Relaxed structures from a DFT study of interstitial H near the interface of amorphous HfO2 on amorphous Al2O3

They can include metastable forms and reference structures, such as a clean host or a free molecule. Learned potentials proposed many of the starting structures, and made any amorphous part.

A periodic cell (Al52HHf40O158, charge -1), relaxed in r2SCAN:
251
Lattice="11 0 0 0 11 0 0 0 23.3476" pbc="T T T"
Al 3.3 7.142 0.044
O 0.756 4.506 0.151
Hf 0.043 6.544 0.247
Hf 4.707 2.293 0.443
Hf 1.192 9.497 0.351
O 2.421 0.162 0.531
O 9.678 3.072 0.511
O 3.745 5.437 0.547
O 7.125 7.282 0.585
Hf 8.179 1.835 0.806
Hf 4.521 9.989 0.968
Hf 8.074 8.952 1.099
O 1.726 7.59 1.191
O 10.05 8.223 1.155
O 4.429 7.807 1.344
O 8.604 10.979 1.474
O 7.477 4.992 1.564
O 0.999 1.932 1.679
O 6.316 9.825 1.811
Hf 5.357 5.808 1.857
O 4.406 1.138 2.003
O 5.072 3.747 1.966
O 10.194 5.635 2.015
Hf 0.083 3.763 2.15
O 0.871 9.862 2.353
O 7.056 1.752 2.604
O 3.429 9.923 2.639
Hf 2.359 0.721 2.759
O 1.645 4.401 3.061
Hf 2.901 7.984 3.078
Hf 10.669 8.322 3.145
O 8.447 9.028 3.174
Hf 8.432 5.25 3.313
O 3.906 6.263 3.33
Hf 7.387 10.893 3.388
O 9.546 3.463 3.514
O 6.605 6.455 3.479
Hf 5.302 2.619 3.674
O 1.183 7.176 3.724
O 3.495 1.815 4.144
O 9.416 6.943 4.173
O 7.099 3.952 4.33
O 1.275 0.848 4.447
O 8.982 0.549 4.478
O 4.52 4.213 4.626
Hf 2.613 5.145 4.621
Hf 7.46 7.913 4.733
O 6.365 9.735 4.734
O 3.221 8.538 4.949
O 10.772 9.146 4.969
O 6.475 1.53 5.136
Hf 8.401 2.499 5.053
Hf 10.784 0.093 5.483
O 1.927 3.494 5.58
Hf 5.706 5.537 5.675
O 7.737 6.033 5.759
O 5.761 7.573 5.869
O 1.32 6.029 6.047
Hf 4.643 9.272 6.034
O 4.2 0.253 6.075
Hf 2.651 1.611 6.127
O 10.051 5.054 6.102
Hf 10.534 7.159 6.069
O 10.293 2.071 6.176
O 8.59 8.585 6.212
O 3.802 5.891 6.443
O 1.428 0.002 6.828
O 8.093 3.154 6.908
O 4.371 2.802 7.022
Hf 0.64 4.113 7.01
Hf 5.664 1.22 7.221
O 0.914 8.199 7.305
O 9.916 10.605 7.399
O 7.746 0.804 7.499
O 6.269 4.983 7.54
Hf 8.425 5.088 7.476
Hf 7.933 9.815 7.567
Hf 2.545 6.953 7.665
O 5.894 10.101 7.688
O 1.598 2.412 7.838
O 9.607 6.896 7.835
O 3.698 8.692 7.837
Hf 9.445 1.77 8.083
O 10.074 3.788 8.399
O 1.498 5.321 8.398
Hf 0.655 9.927 8.374
O 3.843 0.764 8.631
Hf 4.915 3.975 8.69
O 6.008 2.285 8.983
O 4.134 5.863 9.304
O 8.415 9.217 9.347
O 10.989 0.794 9.372
Hf 4.275 9.925 9.433
O 8.386 5.463 9.519
Hf 2.212 1.652 9.63
O 3.185 3.501 9.69
Hf 9.459 7.307 9.843
O 2.125 10.337 9.756
O 2.252 7.307 9.894
O 0.011 8.665 9.917
O 8.875 2.171 9.98
O 5.793 8.443 9.985
Hf 2.184 5.227 10.289
O 5.836 10.912 10.438
O 0.806 3.748 10.528
Hf 9.605 4.035 10.498
O 5.626 3.94 10.803
Hf 4.538 7.126 10.846
Hf 5.633 1.846 10.999
O 10.574 6.013 10.961
Hf 7.261 9.577 11.037
O 3.643 8.945 11.239
Hf 10.167 0.848 11.311
O 3.726 1.466 11.25
Hf 1.527 8.901 11.375
O 8.399 7.814 11.453
O 1.29 1.43 11.589
O 8.208 0.289 11.727
O 8.266 4.405 12
Al 6.543 4.752 12.022
O 3.199 5.96 11.993
O 6.155 6.49 11.963
O 10.179 2.711 12.105
O 10.964 10.106 12.091
Al 0.89 3.158 12.209
Al 10.76 6.248 12.728
Al 2.76 1.2 12.751
O 6.41 2.031 12.82
O 1.094 7.442 12.797
Al 7.507 7.285 12.954
O 6.926 9.052 12.952
O 0.67 4.766 13.067
O 2.107 10.454 13.221
Al 8.054 1.325 13.334
O 2.243 2.9 13.355
O 9.109 6.293 13.522
O 9.805 0.738 13.634
Al 2.731 6.614 13.623
O 4.206 0.649 13.72
O 6.646 4.705 13.8
Al 8.406 4.541 13.942
Al 0.322 10.67 13.857
O 3.401 8.211 14.041
O 8.615 2.809 14.281
Al 3.553 10.016 14.33
O 4.38 5.958 14.413
O 7.095 0.4 14.528
Al 5.565 1.406 14.544
Al 6.862 9.655 14.619
Al 1.521 4.077 14.656
O 6.781 7.288 14.718
O 0.829 1.206 14.866
Al 10.194 2.114 14.882
Al 5.436 4.753 15.05
Al 4.857 7.614 14.995
O 1.95 5.819 15.064
O 5.196 9.433 15.093
O 10.799 9.643 15.199
O 5.199 3.029 15.262
O 10.813 3.817 15.309
O 8.228 9.156 15.634
O 8.423 5.207 15.791
O 2.995 10.772 15.849
Al 8.194 7.305 15.9
Al 2.141 1.335 16.03
O 2.373 3.193 15.979
O 9.973 7.077 16.209
O 9.611 1.215 16.301
Al 9.293 10.419 16.338
O 5.291 0.92 16.415
Al 10.235 5.18 16.419
Al 0.039 8.468 16.496
O 4.328 7.356 16.675
Al 2.248 6.258 16.798
O 5.86 4.933 16.854
Al 5.464 2.561 16.995
O 1.589 7.903 17.16
Al 4.257 10.671 17.227
O 7.219 2.859 17.328
Al 7.629 4.655 17.308
O 0.713 5.478 17.346
Al 8.479 1.662 17.543
O 7.336 7.237 17.491
O 10.332 9.721 17.627
O 7.971 10.991 17.617
O 2.415 1.552 17.734
Al 2.52 3.388 17.764
Al 5.592 7.758 17.797
O 9.578 4.366 17.927
O 3.172 5.211 17.91
O 5.535 9.518 17.961
O 4.404 3.201 18.334
O 2.867 10.046 18.257
Al 4.899 5.061 18.409
H 4.492 0.696 18.66
Al 2.071 8.627 18.707
Al 6.936 10.225 18.766
O 1.17 3.543 18.963
Al 0.146 5.027 19.023
O 7.6 5.127 19.044
O 9.096 2.059 19.116
O 5.344 6.668 19.163
Al 10.725 10.395 19.23
Al 2.809 0.521 19.273
Al 7.966 6.959 19.264
O 9.686 6.864 19.509
O 0.894 0.623 19.595
Al 8.805 3.845 19.574
O 7.627 8.827 19.554
O 0.628 8.959 19.681
O 1.083 6.241 19.975
O 3.03 7.902 19.97
O 6.715 0.414 20.127
Al 1.033 2.286 20.2
O 5.344 4.475 20.22
O 2.779 2.019 20.292
Al 3.997 3.236 20.35
O 9.449 10.788 20.371
Al 8.267 1.291 20.533
O 10.247 4.226 20.543
Al 10.959 7.538 20.462
O 3.696 10.606 20.693
Al 2.659 6.302 20.787
O 7.831 3.057 20.86
Al 5.699 6.107 20.977
O 7.269 6.949 21.036
O 2.993 4.538 21.128
Al 5.249 0.308 21.249
Al 3.949 8.87 21.184
Al 7.235 8.687 21.27
O 5.073 2.268 21.408
Al 6.382 3.497 21.647
O 5.65 9.352 21.563
O 4.311 6.968 21.737
O 0.494 2.42 21.91
Al 9.553 10.631 22.119
O 0.05 8.074 22.173
O 8.504 1.026 22.306
Al 10.377 3.866 22.346
O 6.349 5.098 22.415
O 1.932 6.345 22.441
O 8.396 9.321 22.443
O 9.436 5.535 22.721
O 3.107 8.941 22.83
Al 2.509 4.556 22.901
O 0.084 10.949 22.886
O 5.192 0.407 23.037
O 2.837 2.798 23.241
Al 1.36 1.551 23.28
O 6.636 2.732 23.299
Al 7.758 5.749 23.295

A periodic cell (Al52HHf40O158, net moment 1 μB), relaxed in r2SCAN:
251
Lattice="11 0 0 0 11 0 0 0 23.3476" pbc="T T T"
Al 3.312 7.146 0.039
O 0.761 4.506 0.147
Hf 0.054 6.546 0.242
Hf 1.206 9.494 0.348
Hf 4.705 2.271 0.434
O 2.43 0.16 0.537
O 9.678 3.075 0.511
O 3.755 5.441 0.544
O 7.135 7.269 0.593
Hf 8.183 1.834 0.809
Hf 4.525 9.982 0.981
Hf 8.082 8.941 1.095
O 1.744 7.594 1.181
O 10.067 8.227 1.15
O 4.435 7.811 1.343
O 8.608 10.976 1.474
O 7.48 4.981 1.579
O 0.995 1.931 1.674
O 6.326 9.818 1.803
O 5.071 3.739 1.95
Hf 5.361 5.801 1.855
O 4.42 1.127 2.006
O 10.197 5.64 2.014
Hf 0.081 3.764 2.148
O 0.886 9.857 2.354
O 7.07 1.758 2.617
O 3.44 9.923 2.659
Hf 2.349 0.714 2.754
O 1.652 4.404 3.044
Hf 2.904 7.985 3.078
Hf 10.674 8.319 3.147
O 8.451 9.027 3.171
Hf 8.437 5.258 3.325
O 3.914 6.268 3.334
Hf 7.387 10.887 3.373
O 9.546 3.473 3.524
O 6.603 6.458 3.483
Hf 5.289 2.62 3.66
O 1.187 7.166 3.711
O 3.476 1.822 4.128
O 9.423 6.953 4.179
O 7.087 3.962 4.331
O 1.254 0.852 4.437
O 8.964 0.549 4.486
O 4.507 4.215 4.605
Hf 2.6 5.151 4.606
Hf 7.461 7.924 4.732
O 6.353 9.742 4.723
Hf 8.388 2.503 5.044
O 3.208 8.51 4.966
O 10.774 9.147 4.973
O 6.449 1.549 5.145
Hf 10.765 0.098 5.481
O 1.893 3.508 5.564
Hf 5.713 5.544 5.63
O 7.744 6.039 5.743
O 5.75 7.573 5.858
Hf 4.636 9.275 6.022
O 4.168 0.254 6.07
Hf 2.621 1.625 6.094
O 10.054 5.085 6.12
O 1.329 6.048 6.051
Hf 10.529 7.179 6.085
O 10.281 2.078 6.174
O 8.576 8.602 6.218
O 3.813 5.837 6.479
O 1.412 0.017 6.826
O 8.096 3.174 6.898
O 4.325 2.807 6.979
Hf 0.632 4.131 7.014
Hf 5.643 1.235 7.176
O 0.916 8.205 7.316
O 9.898 10.617 7.405
O 7.723 0.82 7.495
O 6.273 5.005 7.512
Hf 8.418 5.108 7.478
Hf 7.918 9.832 7.576
Hf 2.556 6.948 7.659
O 5.875 10.114 7.677
O 1.591 2.429 7.829
O 3.695 8.694 7.84
O 9.588 6.925 7.853
Hf 9.419 1.795 8.074
O 10.06 3.807 8.409
O 1.483 5.341 8.408
Hf 0.642 9.933 8.36
Hf 4.855 4.04 8.592
O 3.855 0.791 8.652
O 5.985 2.368 8.901
O 4.099 5.909 9.283
O 10.983 0.82 9.362
O 8.383 9.243 9.367
Hf 4.272 9.934 9.416
O 8.365 5.484 9.53
Hf 2.201 1.66 9.606
O 3.171 3.519 9.68
O 2.115 10.345 9.744
O 2.221 7.318 9.936
Hf 9.421 7.333 9.861
O 10.982 8.685 9.915
O 8.842 2.184 9.98
O 5.781 8.46 10.005
Hf 2.169 5.237 10.297
O 5.848 10.956 10.405
O 0.768 3.791 10.55
Hf 9.572 4.053 10.506
O 5.607 4.002 10.761
Hf 5.588 1.909 10.853
Hf 4.521 7.142 10.855
O 10.523 6.052 11
Hf 7.234 9.608 11.059
O 3.709 1.499 11.237
O 3.632 8.965 11.233
Hf 10.177 0.842 11.281
Hf 1.513 8.894 11.35
O 8.364 7.871 11.49
O 1.27 1.451 11.577
O 8.232 0.277 11.755
O 8.241 4.438 12.027
Al 6.51 4.765 12.024
O 3.203 5.954 12.011
O 6.128 6.507 12.008
O 10.146 2.695 12.104
O 10.96 10.115 12.095
Al 0.852 3.176 12.217
Al 2.728 1.218 12.717
O 6.455 2.087 12.676
Al 10.735 6.276 12.761
O 1.107 7.452 12.827
Al 7.469 7.331 12.97
O 6.819 9.098 12.994
O 0.62 4.771 13.095
O 2.11 10.459 13.191
Al 8.107 1.339 13.31
O 2.229 2.916 13.346
O 9.059 6.335 13.552
Al 2.734 6.619 13.629
O 4.223 0.656 13.654
O 9.801 0.727 13.678
O 6.575 4.622 13.82
Al 0.32 10.669 13.859
Al 8.36 4.548 13.95
O 3.522 8.21 14.002
Al 5.608 1.56 14.176
Al 3.549 10.026 14.248
O 8.615 2.814 14.282
O 7.006 0.489 14.512
O 4.353 5.899 14.489
Al 1.509 4.082 14.665
O 6.742 7.302 14.736
Al 6.825 9.727 14.657
O 0.851 1.202 14.868
Al 10.203 2.112 14.902
Al 4.888 7.559 15.024
Al 5.385 4.65 15.095
O 1.925 5.836 15.067
O 10.813 9.632 15.204
O 5.212 2.855 15.327
O 10.82 3.801 15.338
O 5.168 9.52 15.287
O 8.214 9.179 15.608
O 8.405 5.2 15.782
O 3.019 10.776 15.772
Al 8.2 7.296 15.877
Al 2.172 1.332 16.033
O 2.392 3.196 15.978
O 9.974 7.072 16.195
O 9.633 1.206 16.314
Al 9.322 10.408 16.339
Al 10.222 5.168 16.423
Al 0.05 8.448 16.495
O 4.351 7.399 16.699
Al 2.214 6.239 16.808
O 5.841 4.872 16.866
Al 4.343 10.287 16.962
O 5.246 0.795 17.137
Al 5.489 2.489 17.092
O 1.619 7.914 17.145
O 7.239 2.842 17.346
Al 7.635 4.649 17.322
O 0.688 5.491 17.359
O 7.375 7.174 17.489
Al 8.502 1.646 17.558
O 10.342 9.69 17.627
O 8.008 10.967 17.609
O 2.442 1.547 17.74
Al 2.515 3.385 17.773
Al 5.646 7.668 17.829
O 9.555 4.351 17.915
O 3.172 5.201 17.887
O 5.578 9.401 18.028
O 2.995 10.051 18.201
O 4.387 3.196 18.377
Al 4.885 5.014 18.436
H 4.662 0.868 18.747
Al 2.135 8.647 18.682
Al 6.961 10.203 18.752
O 1.154 3.544 18.954
Al 0.133 5.049 19.044
O 9.129 2.039 19.129
O 7.609 5.114 19.065
O 5.34 6.604 19.176
Al 10.718 10.37 19.229
Al 2.754 0.509 19.251
Al 8.026 6.936 19.276
O 9.754 6.822 19.492
O 7.705 8.814 19.54
O 0.889 0.609 19.561
Al 8.809 3.823 19.578
O 0.683 8.963 19.656
O 3.065 7.901 19.949
O 1.126 6.235 19.972
O 6.734 0.399 20.11
Al 1.011 2.284 20.191
O 2.758 2 20.291
O 5.355 4.44 20.251
Al 3.987 3.211 20.375
O 9.467 10.772 20.384
Al 8.281 1.274 20.54
O 10.247 4.224 20.544
Al 0.015 7.54 20.451
O 3.725 10.605 20.624
Al 2.694 6.299 20.788
O 7.832 3.032 20.857
Al 5.726 6.083 20.984
O 7.289 6.944 21.019
O 2.998 4.529 21.13
Al 5.27 0.293 21.241
Al 7.265 8.682 21.248
Al 3.979 8.863 21.165
O 5.075 2.238 21.411
O 5.675 9.35 21.519
Al 6.385 3.481 21.646
O 4.332 6.959 21.729
O 0.487 2.412 21.904
Al 9.564 10.622 22.133
O 0.069 8.08 22.159
O 8.51 1.014 22.311
Al 10.382 3.866 22.348
O 6.38 5.086 22.418
O 1.947 6.347 22.436
O 8.406 9.31 22.444
O 9.448 5.536 22.722
O 3.128 8.948 22.808
Al 2.515 4.556 22.904
O 0.098 10.95 22.887
O 5.185 0.379 23.027
O 2.837 2.793 23.235
Al 1.358 1.548 23.278
O 6.633 2.714 23.298
Al 7.776 5.733 23.314

A periodic cell (Al52HHf40O158, charge +1), relaxed in r2SCAN:
251
Lattice="11 0 0 0 11 0 0 0 23.3476" pbc="T T T"
Al 7.784 5.729 0.003
Al 3.318 7.168 0.007
O 0.761 4.546 0.235
Hf 0.048 6.569 0.295
Hf 1.207 9.514 0.346
O 2.442 0.169 0.543
Hf 4.722 2.283 0.467
O 3.776 5.459 0.518
O 9.668 3.081 0.588
O 7.14 7.27 0.605
Hf 8.167 1.837 0.82
Hf 4.524 9.995 0.987
O 1.762 7.61 1.143
Hf 8.067 8.958 1.088
O 10.057 8.242 1.16
O 4.435 7.833 1.311
O 8.616 10.987 1.457
O 7.461 4.979 1.599
O 1.019 1.954 1.712
O 6.324 9.841 1.801
Hf 5.356 5.824 1.876
O 4.426 1.13 2.019
O 5.061 3.755 1.959
O 10.16 5.634 2.024
Hf 0.078 3.775 2.214
O 0.882 9.881 2.341
O 7.046 1.763 2.594
O 3.437 9.928 2.664
Hf 2.362 0.726 2.782
O 1.652 4.445 3.065
Hf 2.878 7.997 3.078
Hf 10.634 8.399 3.172
O 8.434 9.053 3.173
O 3.891 6.282 3.315
Hf 8.426 5.272 3.353
Hf 7.373 10.906 3.396
O 6.589 6.471 3.493
O 9.546 3.497 3.578
Hf 5.298 2.638 3.675
O 1.139 7.224 3.676
O 3.484 1.843 4.139
O 9.411 6.978 4.181
O 7.076 3.958 4.343
O 8.97 0.571 4.48
O 1.265 0.861 4.455
O 4.515 4.237 4.613
Hf 2.619 5.154 4.636
Hf 7.451 7.936 4.739
O 6.338 9.745 4.72
O 3.196 8.5 4.967
O 10.759 9.183 5.001
O 6.46 1.53 5.125
Hf 8.387 2.514 5.071
Hf 10.765 0.13 5.503
O 1.898 3.51 5.571
Hf 5.715 5.552 5.658
O 7.746 6.037 5.739
O 5.753 7.581 5.874
O 1.321 6.061 6.036
Hf 4.624 9.274 6.023
O 4.173 0.255 6.06
Hf 2.632 1.63 6.113
O 10.046 5.09 6.13
Hf 10.518 7.182 6.088
O 10.28 2.098 6.195
O 8.567 8.608 6.224
O 3.807 5.855 6.475
O 1.414 0.025 6.838
O 8.081 3.178 6.92
O 4.343 2.812 6.981
Hf 0.622 4.125 7.013
Hf 5.643 1.228 7.181
O 0.904 8.209 7.315
O 9.894 10.629 7.416
O 7.72 0.819 7.485
O 6.274 5.018 7.534
Hf 8.417 5.114 7.494
Hf 7.916 9.831 7.588
Hf 2.54 6.957 7.658
O 5.873 10.11 7.677
O 1.596 2.433 7.832
O 3.69 8.695 7.839
O 9.579 6.93 7.857
Hf 9.408 1.798 8.094
O 10.054 3.807 8.421
O 1.483 5.334 8.395
Hf 0.639 9.936 8.363
O 3.855 0.782 8.631
Hf 4.865 4.03 8.615
O 5.991 2.352 8.911
O 4.106 5.901 9.285
O 10.986 0.825 9.366
O 8.394 9.248 9.378
Hf 4.28 9.928 9.412
O 8.367 5.483 9.545
Hf 2.212 1.655 9.601
O 3.17 3.518 9.677
O 2.12 10.343 9.743
O 2.207 7.312 9.911
Hf 9.423 7.333 9.866
O 10.982 8.688 9.917
O 8.834 2.18 9.995
O 5.798 8.451 10.001
Hf 2.169 5.236 10.285
O 5.862 10.946 10.397
Hf 9.573 4.051 10.519
O 0.765 3.794 10.55
O 5.612 3.986 10.772
Hf 4.547 7.128 10.847
Hf 5.62 1.894 10.863
O 10.522 6.05 11.004
Hf 7.243 9.603 11.064
O 3.732 1.492 11.218
O 3.639 8.946 11.217
Hf 10.193 0.832 11.283
Hf 1.524 8.884 11.332
O 8.372 7.869 11.499
O 1.29 1.448 11.573
O 8.251 0.263 11.773
O 8.242 4.422 12.047
Al 6.508 4.738 12.048
O 3.209 5.956 11.991
O 6.136 6.482 12.017
O 10.158 2.68 12.113
O 10.99 10.117 12.098
Al 0.865 3.17 12.212
Al 2.756 1.216 12.701
O 6.491 2.086 12.687
Al 10.736 6.275 12.762
O 1.112 7.451 12.818
Al 7.473 7.318 12.965
O 6.804 9.081 12.992
O 0.624 4.769 13.092
O 2.142 10.467 13.207
Al 8.138 1.329 13.322
O 2.256 2.923 13.328
O 4.267 0.651 13.625
O 9.055 6.325 13.56
Al 2.739 6.629 13.593
O 9.825 0.714 13.701
O 6.571 4.57 13.847
Al 0.356 10.672 13.854
Al 8.361 4.525 13.962
O 3.546 8.207 13.984
Al 5.639 1.557 14.174
Al 3.59 10.03 14.248
O 8.645 2.799 14.306
O 7.027 0.48 14.527
O 4.372 5.864 14.475
Al 1.537 4.11 14.637
Al 6.826 9.718 14.647
O 6.742 7.274 14.733
O 0.891 1.21 14.861
Al 10.24 2.105 14.908
O 1.956 5.864 15.033
Al 4.896 7.528 14.996
Al 5.378 4.604 15.121
O 10.841 9.643 15.201
O 10.862 3.794 15.345
O 5.183 9.498 15.301
O 5.23 2.788 15.397
O 8.222 9.162 15.576
O 8.429 5.169 15.792
Al 8.208 7.285 15.848
O 3.108 10.843 15.77
O 2.45 3.23 15.934
Al 2.232 1.378 15.987
O 9.98 7.056 16.135
O 9.704 1.193 16.34
Al 9.331 10.389 16.3
Al 10.262 5.186 16.376
Al 0.061 8.414 16.446
O 4.29 7.339 16.667
Al 2.346 6.317 16.753
O 5.851 4.886 16.879
Al 4.364 10.313 16.998
O 1.645 7.967 17.121
Al 5.535 2.393 17.158
O 7.272 2.856 17.346
Al 7.633 4.673 17.332
O 0.753 5.588 17.262
O 5.334 0.721 17.39
Al 8.527 1.649 17.541
O 7.381 7.141 17.467
O 10.254 9.556 17.594
O 8.034 10.972 17.582
O 2.479 1.605 17.71
Al 2.552 3.441 17.714
Al 5.627 7.612 17.782
O 3.212 5.199 17.863
O 9.653 4.436 17.951
O 5.54 9.324 18.019
O 2.975 10.108 18.2
O 4.421 3.166 18.414
Al 4.9 4.992 18.444
H 0.551 1.338 18.674
Al 2.114 8.695 18.665
Al 6.874 10.273 18.67
O 1.187 3.655 18.856
Al 0.152 5.189 18.904
O 9.148 2.068 19.11
O 7.649 5.106 19.088
O 0.759 0.551 19.197
Al 2.655 0.567 19.211
O 5.35 6.585 19.154
Al 10.557 10.25 19.169
Al 8.036 6.975 19.251
O 9.776 6.822 19.494
O 7.717 8.887 19.471
Al 8.918 3.845 19.593
O 0.669 9.001 19.681
O 1.155 6.292 19.916
O 3.06 7.955 19.93
O 6.74 0.44 20.086
O 2.647 2.029 20.265
Al 3.992 3.16 20.339
O 5.241 4.479 20.306
O 9.467 10.795 20.401
Al 8.299 1.304 20.525
Al 1.253 3.14 20.526
Al 0.028 7.553 20.476
O 3.754 10.718 20.53
O 10.451 4.173 20.585
Al 2.696 6.33 20.775
O 7.895 3.087 20.869
Al 5.748 6.117 20.967
O 7.283 7.018 20.965
O 2.723 4.391 21.075
Al 3.956 8.957 21.107
Al 5.301 0.323 21.237
Al 7.269 8.757 21.177
O 5.098 2.234 21.361
O 5.657 9.383 21.457
Al 6.409 3.498 21.636
O 4.298 6.906 21.681
O 0.541 2.5 22.03
O 0.068 8.079 22.174
Al 9.555 10.656 22.153
O 8.512 1.056 22.303
O 6.438 5.115 22.369
O 1.946 6.329 22.415
O 8.382 9.344 22.431
Al 10.356 3.885 22.464
O 9.449 5.525 22.724
O 3.131 8.973 22.752
O 0.107 10.975 22.88
O 5.184 0.391 23.02
Al 2.495 4.576 22.982
Al 1.377 1.559 23.328
O 6.627 2.735 23.279
O 2.869 2.82 23.261
